Relaxed point defects in CaZrO3 (Pnma)

Each is one defect in a periodic cell, named by the atoms that it adds and removes. Nearby atoms may have rearranged, and its site needn't be the most stable one. Unless it was free, the lattice is the bulk crystal's, which may come from another functional.

O in place of one Zr atom (Ca16O49Zr15, charge +3, atomic moments summing to 0.8 μB), loosely relaxed in r2SCAN:
80
Lattice="0 0 11.1576 -5.7706 -8.0127 5.5788 5.7706 -8.0127 5.5788" pbc="T T T"
Zr 2.867 -3.986 2.803
Ca -0.302 -1.965 2.922
O 1.15 -3.519 3.919
O -1.775 -3.528 4.473
O -0.21 -5.956 5.031
O 5.217 -7.646 5.502
Zr 0.009 -7.978 5.589
Ca -2.562 -5.889 5.622
Zr -0.036 -3.948 5.575
Ca 3.015 -5.866 5.661
O 0.177 -1.939 6.129
O -3.656 -7.665 6.592
O 1.695 -7.497 6.73
O 1.686 -4.331 6.702
O 4.702 -7.518 6.812
O -1.228 -4.376 7.246
O -1.225 -7.505 7.253
O 3.146 -9.999 7.74
O -2.603 -10.021 7.887
Ca 0.274 -5.867 8.238
Zr 2.87 -11.994 8.363
Ca -0.305 -10.16 8.446
Zr 2.726 -8.062 8.415
Ca -0.319 -2.041 8.442
Zr -2.819 -8.022 8.516
O 2.685 -6.041 8.918
O -3.108 -5.99 9.018
O -4.669 -8.335 9.374
O 1.049 -3.715 9.406
O 1.073 -11.776 9.503
O 1.179 -8.627 9.501
O 4.093 -8.396 9.942
O -1.744 -11.726 10.127
O -1.69 -8.588 10.129
O -1.756 -3.559 10.103
O -0.461 -14.352 10.517
O -0.248 -6.094 10.507
Ca -3.21 -10.107 11.138
Zr -0.028 -4.123 11.114
Ca 2.713 -9.926 11.167
Zr -0.004 -8.017 11.164
Ca 3.211 -5.949 11.198
Zr -0.006 -11.921 11.276
Ca -2.642 -5.903 11.259
O 0.302 -10.045 11.823
O 0.503 -2.268 11.955
O 1.818 -7.613 12.196
O -3.995 -7.53 12.218
O 1.644 -12.581 12.343
O 1.644 -4.514 12.32
O 4.638 -7.527 12.845
O -1.257 -4.556 12.801
O -1.204 -12.535 12.851
O -1.036 -7.593 12.88
O -2.664 -9.999 13.385
O 3.143 -9.963 13.491
Ca 0.318 -14.043 13.897
Zr -2.785 -7.94 13.891
Zr 2.871 -7.921 13.882
Ca 0.263 -5.935 13.928
Zr -2.891 -12.007 14.006
Zr 2.846 -12.018 13.986
Ca -0.272 -9.915 14.108
O -3.153 -6.029 14.54
O 2.611 -5.995 14.542
O -4.407 -8.803 14.945
O 1.128 -11.526 15.068
O 1.263 -8.429 15.125
O -1.611 -8.423 15.555
O -1.799 -11.533 15.685
O 4.175 -8.448 15.776
O -0.246 -13.97 16.144
Zr 0.036 -15.962 16.736
Zr -0.047 -11.971 16.734
Ca 2.534 -10.024 16.654
Ca -3.139 -9.799 16.73
O 0.209 -9.975 17.353
O 1.669 -12.414 17.87
O -1.186 -12.442 18.432
Ca 0.307 -13.944 19.402
